Relaxed structures from a DFT study of Mo(HCl)(NH2)Cl2 adsorbed on Mo/N-terminated β-Mo2N(001)

They can include metastable forms and reference structures, such as a clean host or a free molecule. Learned potentials proposed many of the starting structures, and made any amorphous part.

A slab (Cl3H3Mo73N37), relaxed in rev-vdW-DF2 with the first 72 atoms held:
116
Lattice="12.0037 0 0 -3.0009 9.0027 0 0 0 27.5" pbc="T T F"
Mo 1.511 1.5 6
Mo 7.512 1.5 6
Mo -1.49 4.501 6
Mo 4.511 4.501 6
Mo 1.51 7.502 6
Mo 7.512 7.502 6
N 0.01 0 6.094
N 6.012 0 6.094
N 3.011 3.001 6.094
N 9.013 3.001 6.094
N 0.01 6.002 6.094
N 6.012 6.002 6.094
Mo 4.511 1.5 6.189
Mo 10.513 1.5 6.189
Mo 1.511 4.501 6.189
Mo 7.512 4.501 6.189
Mo -1.49 7.502 6.189
Mo 4.511 7.502 6.189
Mo 3.011 0 7.997
Mo 9.013 0 7.997
Mo 0.01 3.001 7.997
Mo 6.012 3.001 7.997
Mo 3.011 6.002 7.997
Mo 9.013 6.002 7.997
N 1.511 1.5 8.091
N 7.512 1.5 8.091
N -1.49 4.501 8.091
N 4.511 4.501 8.091
N 1.51 7.502 8.091
N 7.512 7.502 8.091
Mo 0.01 0 8.185
Mo 6.012 0 8.185
Mo 3.011 3.001 8.185
Mo 9.013 3.001 8.185
Mo 0.01 6.002 8.185
Mo 6.012 6.002 8.185
Mo 4.511 1.5 9.993
Mo 10.513 1.5 9.993
Mo 1.511 4.501 9.993
Mo 7.512 4.501 9.993
Mo -1.49 7.502 9.993
Mo 4.511 7.502 9.993
N 3.011 0 10.088
N 9.013 0 10.088
N 0.01 3.001 10.088
N 6.012 3.001 10.088
N 3.011 6.002 10.088
N 9.013 6.002 10.088
Mo 1.511 1.5 10.182
Mo 7.512 1.5 10.182
Mo -1.49 4.501 10.182
Mo 4.511 4.501 10.182
Mo 1.51 7.502 10.182
Mo 7.512 7.502 10.182
Mo 0.01 0 11.99
Mo 6.012 0 11.99
Mo 3.011 3.001 11.99
Mo 9.013 3.001 11.99
Mo 0.01 6.002 11.99
Mo 6.012 6.002 11.99
N 4.511 1.5 12.084
N 10.513 1.5 12.084
N 1.511 4.501 12.084
N 7.512 4.501 12.084
N -1.49 7.502 12.084
N 4.511 7.502 12.084
Mo 3.011 0 12.178
Mo 9.013 0 12.178
Mo 0.01 3.001 12.178
Mo 6.012 3.001 12.178
Mo 3.011 6.002 12.178
Mo 9.013 6.002 12.178
N 3.033 2.98 14.033
N 8.999 3.015 14.038
N 6.011 6 14.044
N 0.002 0.007 14.068
Mo 1.484 1.49 14.134
Mo 7.494 1.513 14.15
Mo -1.475 4.496 14.104
N 0.022 5.99 14.069
Mo 7.509 7.533 14.133
N 3.011 8.997 14.057
Mo 10.511 1.503 14.246
Mo 1.514 4.474 14.249
Mo 4.524 4.493 14.152
Mo 7.462 4.455 14.243
Mo -1.484 7.527 14.243
Mo 1.496 7.484 14.152
Mo 4.555 1.535 14.252
Mo 4.507 7.492 14.257
Mo 3.047 0.002 16.026
Mo 9.006 2.917 16.024
Mo 3.028 3.016 16.023
Mo 6.027 3.008 15.98
Mo 0.063 3.094 16.007
Mo 3.031 6.013 15.968
Mo 5.982 5.974 16.038
Mo 9.002 6.001 15.998
Mo 3.062 8.991 16.05
Mo 6 8.999 15.978
Mo -0.027 6.009 16.126
N 1.503 1.564 16.241
N 10.437 4.464 16.187
Mo -2.863 8.878 16.248
N 4.514 4.484 16.336
N 1.567 7.485 16.261
N 7.419 7.526 16.26
N 7.491 1.5 16.35
Mo -1.674 7.657 17.875
Cl 0.66 4.497 18.131
N 9.022 6.056 18.135
Cl 3.111 0.156 18.509
H 9.424 5.207 18.548
H 8.094 6.22 18.543
Cl -2.5 8.275 20.348
H 1.196 0.372 20.404

A slab (Cl3H3Mo73N37), relaxed in rev-vdW-DF2 with the first 72 atoms held:
116
Lattice="12.0037 0 0 -3.0009 9.0027 0 0 0 27.5" pbc="T T F"
Mo 1.511 1.5 6
Mo 7.512 1.5 6
Mo -1.49 4.501 6
Mo 4.511 4.501 6
Mo 1.51 7.502 6
Mo 7.512 7.502 6
N 0.01 0 6.094
N 6.012 0 6.094
N 3.011 3.001 6.094
N 9.013 3.001 6.094
N 0.01 6.002 6.094
N 6.012 6.002 6.094
Mo 4.511 1.5 6.189
Mo 10.513 1.5 6.189
Mo 1.511 4.501 6.189
Mo 7.512 4.501 6.189
Mo -1.49 7.502 6.189
Mo 4.511 7.502 6.189
Mo 3.011 0 7.997
Mo 9.013 0 7.997
Mo 0.01 3.001 7.997
Mo 6.012 3.001 7.997
Mo 3.011 6.002 7.997
Mo 9.013 6.002 7.997
N 1.511 1.5 8.091
N 7.512 1.5 8.091
N -1.49 4.501 8.091
N 4.511 4.501 8.091
N 1.51 7.502 8.091
N 7.512 7.502 8.091
Mo 0.01 0 8.185
Mo 6.012 0 8.185
Mo 3.011 3.001 8.185
Mo 9.013 3.001 8.185
Mo 0.01 6.002 8.185
Mo 6.012 6.002 8.185
Mo 4.511 1.5 9.993
Mo 10.513 1.5 9.993
Mo 1.511 4.501 9.993
Mo 7.512 4.501 9.993
Mo -1.49 7.502 9.993
Mo 4.511 7.502 9.993
N 3.011 0 10.088
N 9.013 0 10.088
N 0.01 3.001 10.088
N 6.012 3.001 10.088
N 3.011 6.002 10.088
N 9.013 6.002 10.088
Mo 1.511 1.5 10.182
Mo 7.512 1.5 10.182
Mo -1.49 4.501 10.182
Mo 4.511 4.501 10.182
Mo 1.51 7.502 10.182
Mo 7.512 7.502 10.182
Mo 0.01 0 11.99
Mo 6.012 0 11.99
Mo 3.011 3.001 11.99
Mo 9.013 3.001 11.99
Mo 0.01 6.002 11.99
Mo 6.012 6.002 11.99
N 4.511 1.5 12.084
N 10.513 1.5 12.084
N 1.511 4.501 12.084
N 7.512 4.501 12.084
N -1.49 7.502 12.084
N 4.511 7.502 12.084
Mo 3.011 0 12.178
Mo 9.013 0 12.178
Mo 0.01 3.001 12.178
Mo 6.012 3.001 12.178
Mo 3.011 6.002 12.178
Mo 9.013 6.002 12.178
Mo 7.536 1.468 14.046
N 3.013 3.002 14.011
N 6.027 5.984 14.05
N 3.022 9.001 14.03
N 9.015 3.001 14.051
Mo 4.47 4.514 14.079
N 0.003 6.018 14.063
N -2.986 9.001 14.063
Mo 1.548 1.51 14.161
Mo 10.491 4.517 14.167
Mo 7.58 4.559 14.235
Mo 1.513 7.545 14.159
Mo 4.518 7.474 14.247
Mo 7.53 7.487 14.17
Mo 4.487 1.478 14.251
Mo 10.503 1.483 14.265
Mo 1.522 4.53 14.258
Mo -1.506 7.494 14.273
Mo 9.008 0.002 15.968
Mo -0.018 2.995 15.965
Mo 3.01 6 15.961
Mo 6.031 6.035 16.046
Mo 8.997 5.987 15.986
Mo 3.028 0.032 16.116
Mo 11.974 0.006 16.058
Mo 3.035 2.965 16.114
Mo 9.064 3.022 16.053
Mo 0.023 5.953 16.051
Mo 2.972 8.974 16.09
N 7.575 1.496 16.161
N 4.51 4.567 16.22
N 1.446 1.527 16.271
Mo 5.914 2.889 16.262
N 1.497 7.448 16.282
N -1.49 4.524 16.369
N 7.529 7.501 16.363
Mo 4.809 1.755 17.952
N 3.175 3.063 18.239
Cl 3.37 8.951 18.548
H 3.342 4.008 18.602
Cl -0.172 8.895 18.564
H 2.398 2.633 18.754
Cl 5.601 2.661 20.287
H 6.539 1.766 20.439

A slab (Cl3H3Mo73N37), relaxed in rev-vdW-DF2 with the first 72 atoms held:
116
Lattice="12.0037 0 0 -3.0009 9.0027 0 0 0 27.5" pbc="T T F"
Mo 1.511 1.5 6
Mo 7.512 1.5 6
Mo -1.49 4.501 6
Mo 4.511 4.501 6
Mo 1.51 7.502 6
Mo 7.512 7.502 6
N 0.01 0 6.094
N 6.012 0 6.094
N 3.011 3.001 6.094
N 9.013 3.001 6.094
N 0.01 6.002 6.094
N 6.012 6.002 6.094
Mo 4.511 1.5 6.189
Mo 10.513 1.5 6.189
Mo 1.511 4.501 6.189
Mo 7.512 4.501 6.189
Mo -1.49 7.502 6.189
Mo 4.511 7.502 6.189
Mo 3.011 0 7.997
Mo 9.013 0 7.997
Mo 0.01 3.001 7.997
Mo 6.012 3.001 7.997
Mo 3.011 6.002 7.997
Mo 9.013 6.002 7.997
N 1.511 1.5 8.091
N 7.512 1.5 8.091
N -1.49 4.501 8.091
N 4.511 4.501 8.091
N 1.51 7.502 8.091
N 7.512 7.502 8.091
Mo 0.01 0 8.185
Mo 6.012 0 8.185
Mo 3.011 3.001 8.185
Mo 9.013 3.001 8.185
Mo 0.01 6.002 8.185
Mo 6.012 6.002 8.185
Mo 4.511 1.5 9.993
Mo 10.513 1.5 9.993
Mo 1.511 4.501 9.993
Mo 7.512 4.501 9.993
Mo -1.49 7.502 9.993
Mo 4.511 7.502 9.993
N 3.011 0 10.088
N 9.013 0 10.088
N 0.01 3.001 10.088
N 6.012 3.001 10.088
N 3.011 6.002 10.088
N 9.013 6.002 10.088
Mo 1.511 1.5 10.182
Mo 7.512 1.5 10.182
Mo -1.49 4.501 10.182
Mo 4.511 4.501 10.182
Mo 1.51 7.502 10.182
Mo 7.512 7.502 10.182
Mo 0.01 0 11.99
Mo 6.012 0 11.99
Mo 3.011 3.001 11.99
Mo 9.013 3.001 11.99
Mo 0.01 6.002 11.99
Mo 6.012 6.002 11.99
N 4.511 1.5 12.084
N 10.513 1.5 12.084
N 1.511 4.501 12.084
N 7.512 4.501 12.084
N -1.49 7.502 12.084
N 4.511 7.502 12.084
Mo 3.011 0 12.178
Mo 9.013 0 12.178
Mo 0.01 3.001 12.178
Mo 6.012 3.001 12.178
Mo 3.011 6.002 12.178
Mo 9.013 6.002 12.178
N -0.002 0.016 14.044
N 9.012 3.001 14.045
N 6.015 6 14.048
N 3.032 8.986 14.036
Mo 1.531 1.505 14.134
N 3.021 2.993 14.071
Mo -1.489 4.53 14.141
Mo 4.509 4.48 14.116
N 0.003 6.01 14.065
Mo 1.486 7.495 14.133
Mo 7.519 1.497 14.155
Mo 10.463 1.456 14.245
Mo 1.512 4.516 14.24
Mo 4.564 7.541 14.246
Mo 7.496 7.513 14.15
Mo 4.516 1.478 14.253
Mo 7.508 4.491 14.256
Mo -1.476 7.519 14.25
Mo 3.014 0.011 15.977
Mo 6.024 0.013 16.023
Mo 9.022 0.008 15.975
Mo -0.006 2.993 15.993
Mo 6.017 3.009 15.971
Mo 8.977 2.985 16.038
Mo 3.045 6.015 15.993
Mo 6.073 6.004 16.042
Mo 9.007 5.997 15.978
Mo 9.021 8.933 16.03
Mo 2.935 3.04 16.147
N 1.475 1.447 16.241
N 4.568 4.496 16.209
Mo 0.135 5.883 16.227
N 1.49 7.562 16.248
N 7.512 1.486 16.341
N 10.434 4.522 16.266
N 7.504 7.512 16.346
Mo 1.425 4.589 17.853
N 0.024 3.071 18.104
Cl 3.123 6.185 18.439
Cl 3.611 2.272 18.485
H -0.86 3.355 18.542
H 0.369 2.23 18.579
H 2.621 3.218 19.845
Cl 1.74 4.032 20.532

A slab (Cl3H3Mo73N37), relaxed in rev-vdW-DF2 with the first 72 atoms held:
116
Lattice="12.0037 0 0 -3.0009 9.0027 0 0 0 27.5" pbc="T T F"
Mo 1.511 1.5 6
Mo 7.512 1.5 6
Mo -1.49 4.501 6
Mo 4.511 4.501 6
Mo 1.51 7.502 6
Mo 7.512 7.502 6
N 0.01 0 6.094
N 6.012 0 6.094
N 3.011 3.001 6.094
N 9.013 3.001 6.094
N 0.01 6.002 6.094
N 6.012 6.002 6.094
Mo 4.511 1.5 6.189
Mo 10.513 1.5 6.189
Mo 1.511 4.501 6.189
Mo 7.512 4.501 6.189
Mo -1.49 7.502 6.189
Mo 4.511 7.502 6.189
Mo 3.011 0 7.997
Mo 9.013 0 7.997
Mo 0.01 3.001 7.997
Mo 6.012 3.001 7.997
Mo 3.011 6.002 7.997
Mo 9.013 6.002 7.997
N 1.511 1.5 8.091
N 7.512 1.5 8.091
N -1.49 4.501 8.091
N 4.511 4.501 8.091
N 1.51 7.502 8.091
N 7.512 7.502 8.091
Mo 0.01 0 8.185
Mo 6.012 0 8.185
Mo 3.011 3.001 8.185
Mo 9.013 3.001 8.185
Mo 0.01 6.002 8.185
Mo 6.012 6.002 8.185
Mo 4.511 1.5 9.993
Mo 10.513 1.5 9.993
Mo 1.511 4.501 9.993
Mo 7.512 4.501 9.993
Mo -1.49 7.502 9.993
Mo 4.511 7.502 9.993
N 3.011 0 10.088
N 9.013 0 10.088
N 0.01 3.001 10.088
N 6.012 3.001 10.088
N 3.011 6.002 10.088
N 9.013 6.002 10.088
Mo 1.511 1.5 10.182
Mo 7.512 1.5 10.182
Mo -1.49 4.501 10.182
Mo 4.511 4.501 10.182
Mo 1.51 7.502 10.182
Mo 7.512 7.502 10.182
Mo 0.01 0 11.99
Mo 6.012 0 11.99
Mo 3.011 3.001 11.99
Mo 9.013 3.001 11.99
Mo 0.01 6.002 11.99
Mo 6.012 6.002 11.99
N 4.511 1.5 12.084
N 10.513 1.5 12.084
N 1.511 4.501 12.084
N 7.512 4.501 12.084
N -1.49 7.502 12.084
N 4.511 7.502 12.084
Mo 3.011 0 12.178
Mo 9.013 0 12.178
Mo 0.01 3.001 12.178
Mo 6.012 3.001 12.178
Mo 3.011 6.002 12.178
Mo 9.013 6.002 12.178
N 3.021 2.999 14.03
Mo 4.534 4.47 14.044
N 0.013 6.004 14.009
N 0.003 0.016 14.063
N 9.018 2.999 14.064
N 6.014 6.001 14.052
Mo 1.469 7.515 14.081
N 3.027 8.986 14.05
Mo 1.512 1.544 14.16
Mo 4.52 1.473 14.247
Mo 7.529 1.487 14.17
Mo -1.453 4.511 14.161
Mo 7.491 7.517 14.167
Mo 4.58 7.561 14.235
Mo 10.5 1.493 14.274
Mo 1.482 4.477 14.252
Mo 7.502 4.485 14.265
Mo -1.478 7.53 14.258
Mo 3.011 0.001 15.961
Mo 6.034 0.031 16.046
Mo 6.006 3.002 15.968
Mo 8.985 5.996 15.966
Mo 5.997 8.987 15.986
Mo 0.028 3.034 16.115
Mo 2.973 2.968 16.093
Mo 8.972 3.007 16.058
Mo 0.033 5.97 16.115
Mo 6.062 6.024 16.053
Mo -2.977 8.952 16.051
N 4.574 4.498 16.154
N 1.507 7.57 16.218
N 1.495 1.447 16.283
N 10.45 4.528 16.272
Mo 2.918 5.895 16.254
N 7.529 1.499 16.363
N 7.513 7.524 16.369
Mo 1.829 4.758 17.955
N 0.181 6.044 18.236
Cl 3.385 2.951 18.535
Cl -0.149 2.9 18.569
H 0.354 6.975 18.629
H -0.594 5.602 18.743
Cl 2.865 5.969 20.006
H 2.665 5.212 21.058

A slab (Cl3H3Mo73N37), relaxed in rev-vdW-DF2 with the first 72 atoms held:
116
Lattice="12.0037 0 0 -3.0009 9.0027 0 0 0 27.5" pbc="T T F"
Mo 1.511 1.5 6
Mo 7.512 1.5 6
Mo -1.49 4.501 6
Mo 4.511 4.501 6
Mo 1.51 7.502 6
Mo 7.512 7.502 6
N 0.01 0 6.094
N 6.012 0 6.094
N 3.011 3.001 6.094
N 9.013 3.001 6.094
N 0.01 6.002 6.094
N 6.012 6.002 6.094
Mo 4.511 1.5 6.189
Mo 10.513 1.5 6.189
Mo 1.511 4.501 6.189
Mo 7.512 4.501 6.189
Mo -1.49 7.502 6.189
Mo 4.511 7.502 6.189
Mo 3.011 0 7.997
Mo 9.013 0 7.997
Mo 0.01 3.001 7.997
Mo 6.012 3.001 7.997
Mo 3.011 6.002 7.997
Mo 9.013 6.002 7.997
N 1.511 1.5 8.091
N 7.512 1.5 8.091
N -1.49 4.501 8.091
N 4.511 4.501 8.091
N 1.51 7.502 8.091
N 7.512 7.502 8.091
Mo 0.01 0 8.185
Mo 6.012 0 8.185
Mo 3.011 3.001 8.185
Mo 9.013 3.001 8.185
Mo 0.01 6.002 8.185
Mo 6.012 6.002 8.185
Mo 4.511 1.5 9.993
Mo 10.513 1.5 9.993
Mo 1.511 4.501 9.993
Mo 7.512 4.501 9.993
Mo -1.49 7.502 9.993
Mo 4.511 7.502 9.993
N 3.011 0 10.088
N 9.013 0 10.088
N 0.01 3.001 10.088
N 6.012 3.001 10.088
N 3.011 6.002 10.088
N 9.013 6.002 10.088
Mo 1.511 1.5 10.182
Mo 7.512 1.5 10.182
Mo -1.49 4.501 10.182
Mo 4.511 4.501 10.182
Mo 1.51 7.502 10.182
Mo 7.512 7.502 10.182
Mo 0.01 0 11.99
Mo 6.012 0 11.99
Mo 3.011 3.001 11.99
Mo 9.013 3.001 11.99
Mo 0.01 6.002 11.99
Mo 6.012 6.002 11.99
N 4.511 1.5 12.084
N 10.513 1.5 12.084
N 1.511 4.501 12.084
N 7.512 4.501 12.084
N -1.49 7.502 12.084
N 4.511 7.502 12.084
Mo 3.011 0 12.178
Mo 9.013 0 12.178
Mo 0.01 3.001 12.178
Mo 6.012 3.001 12.178
Mo 3.011 6.002 12.178
Mo 9.013 6.002 12.178
N 3.001 2.996 14.031
Mo 4.568 4.438 13.98
N 0.006 6.03 14.035
N 6.021 5.991 14.038
N 0.004 0.001 14.067
N 6.012 0.003 14.076
Mo 1.479 1.554 14.129
N 9.024 3.008 14.056
Mo 7.52 1.485 14.154
Mo -1.472 4.51 14.182
Mo 7.501 7.489 14.177
Mo 1.468 7.552 14.163
Mo 4.558 7.562 14.234
Mo 4.503 1.519 14.274
Mo 10.517 1.51 14.281
Mo 1.426 4.473 14.251
Mo 7.491 4.506 14.274
Mo -1.498 7.472 14.288
Mo 3.013 5.99 15.805
Mo 6.036 3.018 15.943
Mo 9.015 0.024 15.974
Mo -0.028 2.972 15.991
Mo 8.955 3.011 16.047
Mo 8.996 5.993 15.984
Mo 0.098 8.996 16.01
Mo 2.913 3.068 16.084
N 4.561 4.457 16.087
Mo -0.022 5.957 16.142
Mo 5.962 6.095 16.083
Mo -2.969 9 16.056
Mo 2.942 8.981 16.141
N 1.496 1.489 16.302
N 7.496 1.451 16.319
N 10.473 4.466 16.337
N 7.537 7.522 16.33
N 1.41 8.438 17.336
Mo 2.319 6.799 17.9
N 0.283 6.219 18.235
Cl 2.516 4.007 18.398
Cl 4.909 6.791 18.354
H -0.271 6.971 18.657
H 0.209 5.379 18.819
H 3.891 6.465 20.504
Cl 2.653 6.738 20.822
